Relaxed structures: ZrSe2 on PtSSe

In the stack, the two sheets are strained by up to about 3% to share a cell.

The stack (Pt13S13Se37Zr12), relaxed in r2SCAN+rVV10:
75
Lattice="13.0772 0 0 -6.5386 11.3252 0 0 0 23.1394" pbc="T T F"
S 7.546 0.289 7.011
S 4.023 1.162 7.011
S 0.501 2.033 7.011
S 10.059 2.905 7.01
S 6.538 3.775 7.012
S 3.015 4.645 7.011
S -0.502 5.518 7.01
S 9.054 6.391 7.011
S 5.533 7.259 7.011
S 2.012 8.131 7.01
S -1.509 9.002 7.011
S -5.03 9.874 7.012
S 4.527 10.743 7.012
Pt 0 0 8.229
Pt 9.557 0.87 8.224
Pt 6.036 1.742 8.222
Pt 2.513 2.613 8.226
Pt -1.006 3.485 8.225
Pt 8.55 4.357 8.222
Pt 5.029 5.227 8.224
Pt 1.508 6.099 8.225
Pt -2.012 6.97 8.225
Pt 7.545 7.842 8.227
Pt 4.025 8.711 8.226
Pt 0.503 9.582 8.224
Pt -3.019 10.454 8.226
Se 2.014 0.578 9.569
Se 11.57 1.457 9.567
Se 8.048 2.326 9.554
Se 4.525 3.19 9.559
Se 1.005 4.065 9.569
Se -2.517 4.941 9.564
Se 7.036 5.808 9.561
Se 3.518 6.677 9.568
Se 0.001 7.55 9.569
Se -3.522 8.42 9.569
Se 6.034 9.293 9.57
Se 2.518 10.165 9.565
Se -1.001 11.031 9.562
Se 4.664 0.173 13
Se 11.207 0.166 12.994
Se 1.399 2.059 12.993
Se 7.937 2.055 13.009
Se -1.867 3.94 12.997
Se 4.67 3.949 13.003
Se 1.4 5.834 12.991
Se 7.943 5.833 13.001
Se -1.87 7.72 12.993
Se 4.671 7.722 12.994
Se -5.139 9.608 12.99
Se 1.395 9.606 12.996
Zr 0.31 0.17 14.573
Zr 6.849 0.17 14.574
Zr 3.581 2.058 14.575
Zr 10.119 2.059 14.575
Zr 0.31 3.945 14.573
Zr 6.849 3.945 14.573
Zr -2.96 5.833 14.574
Zr 3.579 5.832 14.574
Zr 0.312 7.721 14.575
Zr 6.849 7.721 14.574
Zr -2.958 9.608 14.573
Zr 3.58 9.607 14.573
Se 2.488 0.17 16.148
Se 9.029 0.169 16.148
Se -0.779 2.056 16.149
Se 5.758 2.057 16.149
Se 2.489 3.945 16.148
Se 9.029 3.945 16.148
Se -0.779 5.833 16.148
Se 5.76 5.834 16.148
Se -4.048 7.721 16.149
Se 2.49 7.719 16.149
Se -0.78 9.608 16.148
Se 5.76 9.607 16.148
